Relaxed point defects in GeS (Pnma)

Each is one defect in a periodic cell, named by the atoms that it adds and removes. Nearby atoms may have rearranged, and its site needn't be the most stable one. Unless it was free, the lattice is the bulk crystal's, which may come from another functional.

Au in place of one Ge atom (AuGe23S24, charge +1), relaxed in r2SCAN+rVV10:
48
Lattice="0 -3.6045 -8.8481 0 -10.8135 0 -10.5729 0 -4.424" pbc="T T T"
Ge -9.352 -9.911 -12.65
Ge -9.406 -6.322 -12.623
Au -9.98 -13.523 -12.271
S -8.989 -8.122 -11.119
S -9.058 -11.524 -10.955
S -9.073 -4.727 -10.918
Ge -6.689 -11.694 -10.589
Ge -6.692 -4.49 -10.606
Ge -6.576 -8.087 -10.544
S -6.935 -2.693 -8.998
S -6.875 -9.891 -8.948
S -6.838 -6.307 -8.927
S -3.372 -11.738 -8.799
S -3.517 -8.121 -8.795
S -3.321 -4.507 -8.783
Ge -9.228 -9.875 -8.451
Ge -9.187 -6.295 -8.45
Ge -9.256 -2.74 -8.433
Ge -3.95 -9.955 -7.257
Ge -3.937 -6.307 -7.255
Ge -3.825 -2.721 -7.317
S -9.012 -11.726 -6.872
S -8.979 -8.086 -6.806
S -8.953 -4.52 -6.826
S -1.671 -9.866 -6.483
S -1.666 -6.325 -6.485
S -1.542 -2.694 -6.525
Ge -6.671 -4.481 -6.091
Ge -6.86 -11.593 -5.903
Ge -6.821 -8.233 -5.876
Ge -1.259 -11.63 -4.909
Ge -1.386 -8.089 -4.861
Ge -1.27 -4.572 -4.881
S -7.045 -6.276 -4.473
S -7.104 -2.693 -4.494
S -3.594 -11.752 -4.353
S -7.707 -9.945 -4.37
S -3.729 -8.129 -4.309
S -3.605 -4.497 -4.311
Ge -3.928 -9.967 -2.722
Ge -3.979 -6.326 -2.725
Ge -3.888 -2.7 -2.717
S -1.535 -9.893 -2.286
S -1.578 -6.302 -2.166
S -1.497 -2.704 -2.159
Ge -1.03 -8.134 -0.707
Ge -0.966 -0.832 -0.729
Ge -1.176 -4.515 -0.57

Au in place of one Ge atom (AuGe23S24, charge -1), loosely relaxed in r2SCAN+rVV10:
48
Lattice="0 -3.6045 -8.8481 0 -10.8135 0 -10.5729 0 -4.424" pbc="T T T"
Ge -9.26 -9.916 -12.657
Ge -9.301 -6.26 -12.671
Au -8.508 -13.527 -12.28
S -8.902 -8.074 -11.132
S -9.132 -4.63 -10.971
S -9.047 -11.518 -10.95
Ge -6.721 -11.627 -10.457
Ge -6.754 -4.506 -10.508
Ge -6.57 -8.05 -10.426
Ge -1.296 -8.107 -9.377
S -6.97 -2.689 -8.904
S -3.652 -11.741 -8.783
S -6.917 -9.822 -8.799
S -3.655 -8.125 -8.799
S -6.898 -6.265 -8.844
S -3.652 -4.525 -8.827
Ge -9.281 -9.87 -8.299
Ge -9.274 -6.306 -8.268
Ge -9.288 -2.68 -8.284
Ge -4.006 -9.941 -7.217
Ge -4.029 -6.325 -7.23
Ge -4.001 -2.744 -7.204
S -8.94 -11.677 -6.72
S -8.987 -8.089 -6.656
S -8.963 -4.487 -6.697
S -1.67 -9.909 -6.567
S -1.671 -6.308 -6.584
S -1.644 -2.711 -6.581
Ge -6.571 -11.733 -6.234
Ge -6.604 -7.982 -6.238
Ge -6.634 -4.453 -6.011
Ge -1.291 -11.728 -5.002
Ge -1.302 -8.1 -4.994
Ge -1.268 -4.501 -5.016
S -6.631 -9.86 -4.814
S -6.938 -6.295 -4.479
S -6.968 -2.608 -4.494
S -3.635 -11.763 -4.399
S -3.626 -8.107 -4.378
S -3.631 -4.531 -4.346
Ge -4.054 -9.949 -2.851
Ge -3.987 -6.334 -2.776
Ge -3.978 -2.728 -2.784
S -1.7 -9.914 -2.167
S -1.647 -6.322 -2.103
S -1.633 -2.698 -2.118
Ge -1.302 -8.145 -0.551
Ge -1.311 -0.871 -0.556

Au in place of one Ge atom (AuGe23S24, atomic moments summing to 0.8 μB), relaxed in r2SCAN+rVV10:
48
Lattice="0 -3.6045 -8.8481 0 -10.8135 0 -10.5729 0 -4.424" pbc="T T T"
Ge -9.34 -9.924 -12.62
Ge -9.362 -6.291 -12.6
Au -10.069 -13.54 -12.38
S -8.959 -8.111 -11.106
S -9.036 -11.555 -10.959
S -9.02 -4.678 -10.93
Ge -6.696 -11.684 -10.574
Ge -6.673 -4.497 -10.59
Ge -6.57 -8.081 -10.497
S -6.914 -2.693 -8.983
S -6.857 -9.884 -8.912
S -6.829 -6.303 -8.891
S -3.426 -11.743 -8.793
S -3.544 -8.129 -8.781
S -3.389 -4.521 -8.786
Ge -9.222 -9.886 -8.452
Ge -9.192 -6.292 -8.446
Ge -9.246 -2.728 -8.434
Ge -3.89 -2.734 -7.288
Ge -3.948 -9.959 -7.23
Ge -3.933 -6.319 -7.23
S -9.006 -11.731 -6.872
S -8.984 -8.084 -6.804
S -8.955 -4.506 -6.816
S -1.648 -9.889 -6.486
S -1.643 -6.322 -6.491
S -1.606 -2.695 -6.486
Ge -6.678 -4.482 -6.08
Ge -6.823 -11.587 -5.931
Ge -6.796 -8.209 -5.934
Ge -1.293 -11.654 -4.892
Ge -1.353 -8.102 -4.871
Ge -1.283 -4.555 -4.883
S -7.046 -6.282 -4.48
S -7.076 -2.686 -4.497
S -3.649 -11.753 -4.351
S -7.651 -9.919 -4.439
S -3.715 -8.117 -4.334
S -3.624 -4.506 -4.313
Ge -3.97 -9.947 -2.746
Ge -3.972 -6.332 -2.723
Ge -3.914 -2.709 -2.711
S -1.584 -9.897 -2.269
S -1.582 -6.31 -2.144
S -1.523 -2.693 -2.145
Ge -1.074 -8.161 -0.658
Ge -1.03 -0.814 -0.688
Ge -1.193 -4.508 -0.551
